Relaxed crystal structures

Sc2Ni3Ge (P63/mmc), relaxed in r2SCAN:
{"group": "P6_3/mmc", "cell": {"a": 4.992, "c": 7.799}, "sites": [["Sc", "4f", "1/3", "2/3", 0.0607], ["Ge", "2a", 0, 0, 0], ["Ni", "6h", 0.8298, 0.6596, 0.25]]}

Sc2NiGa3 (P63/mmc), relaxed in r2SCAN:
{"group": "P6_3/mmc", "cell": {"a": 5.241, "c": 8.095}, "sites": [["Sc", "4f", "1/3", "2/3", 0.0611], ["Ni", "2a", 0, 0, 0], ["Ga", "6h", 0.8332, 0.6664, 0.25]]}

Sc2Ni3As (P63/mmc), relaxed in r2SCAN:
{"group": "P6_3/mmc", "cell": {"a": 4.989, "c": 7.776}, "sites": [["Sc", "4f", "1/3", "2/3", 0.0585], ["As", "2a", 0, 0, 0], ["Ni", "6h", 0.8301, 0.6602, 0.25]]}

Sc2Tc3Si (P63/mmc), relaxed in r2SCAN:
{"group": "P6_3/mmc", "cell": {"a": 5.2, "c": 8.363}, "sites": [["Sc", "4f", "1/3", "2/3", 0.0658], ["Si", "2a", 0, 0, 0], ["Tc", "6h", 0.8281, 0.6562, 0.25]]}

Sc2Cu3Si (P63/mmc), relaxed in r2SCAN:
{"group": "P6_3/mmc", "cell": {"a": 5.078, "c": 7.897}, "sites": [["Sc", "4f", "1/3", "2/3", 0.0508], ["Si", "2a", 0, 0, 0], ["Cu", "6h", 0.8316, 0.6632, 0.25]]}
